Relaxed crystal structures

SbAs3Se6 (P-1), relaxed in r2SCAN+rVV10:
{"group": "P-1", "cell": {"a": 4.321, "b": 10.111, "c": 12.971, "alpha": 89.48, "beta": 108.21, "gamma": 90}, "sites": [["As", "2i", 0.123, 0.302, 0.236], ["As", "2i", 0.9071, 0.7989, 0.2723], ["Sb", "2i", 0.4056, 0.1729, 0.004], ["As", "2i", 0.6258, 0.675, 0.4936], ["Se", "2i", 0.0881, 0.696, 0.131], ["Se", "2i", 0.9299, 0.2042, 0.378], ["Se", "2i", 0.1674, 0.0895, 0.1582], ["Se", "2i", 0.8456, 0.5904, 0.3551], ["Se", "2i", 0.3613, 0.6117, 0.8984], ["Se", "2i", 0.6038, 0.1224, 0.5943]]}

SbAs3Se6 (P-1), relaxed in vdW-DF-cx:
{"group": "P-1", "cell": {"a": 4.073, "b": 9.853, "c": 13.002, "alpha": 89.05, "beta": 106.99, "gamma": 90.23}, "sites": [["As", "2i", 0.1458, 0.3065, 0.2406], ["As", "2i", 0.8886, 0.8035, 0.2677], ["Sb", "2i", 0.4356, 0.1702, 0.0061], ["As", "2i", 0.6073, 0.67, 0.4915], ["Se", "2i", 0.1046, 0.6938, 0.127], ["Se", "2i", 0.9156, 0.2027, 0.3829], ["Se", "2i", 0.1581, 0.0832, 0.1629], ["Se", "2i", 0.8552, 0.5825, 0.3512], ["Se", "2i", 0.3689, 0.6037, 0.895], ["Se", "2i", 0.5915, 0.116, 0.5982]]}

SbAs3Te6 (R3m), relaxed in r2SCAN+rVV10:
{"group": "R3m", "cell": {"a": 4.107, "c": 60.372}, "sites": [["Te", "3a", 0, 0, 0], ["As", "3a", 0, 0, 0.6926], ["Te", "3a", 0, 0, 0.3894], ["As", "3a", 0, 0, 0.0862], ["Te", "3a", 0, 0, 0.7788], ["Te", "3a", 0, 0, 0.4962], ["As", "3a", 0, 0, 0.1884], ["Te", "3a", 0, 0, 0.8854], ["Sb", "3a", 0, 0, 0.586], ["Te", "3a", 0, 0, 0.2822]]}

SbAsSe3 (P21/c), relaxed in r2SCAN+rVV10:
{"group": "P2_1/c", "cell": {"a": 4.316, "b": 10.192, "c": 13.143, "beta": 107.23}, "sites": [["As", "4e", 0.0963, 0.2989, 0.2293], ["Sb", "4e", 0.3946, 0.1718, 0.0008], ["Se", "4e", 0.0929, 0.6986, 0.1298], ["Se", "4e", 0.1462, 0.0884, 0.1514], ["Se", "4e", 0.3802, 0.6143, 0.9006]]}

As2Te2S (P21/c), relaxed in r2SCAN+rVV10:
{"group": "P2_1/c", "cell": {"a": 4.414, "b": 10.199, "c": 13.41, "beta": 110.6}, "sites": [["As", "4e", 0.0737, 0.3031, 0.2211], ["As", "4e", 0.3929, 0.1779, 0.0031], ["Te", "4e", 0.1054, 0.6879, 0.1305], ["Te", "4e", 0.177, 0.0762, 0.1487], ["S", "4e", 0.3965, 0.6354, 0.9091]]}
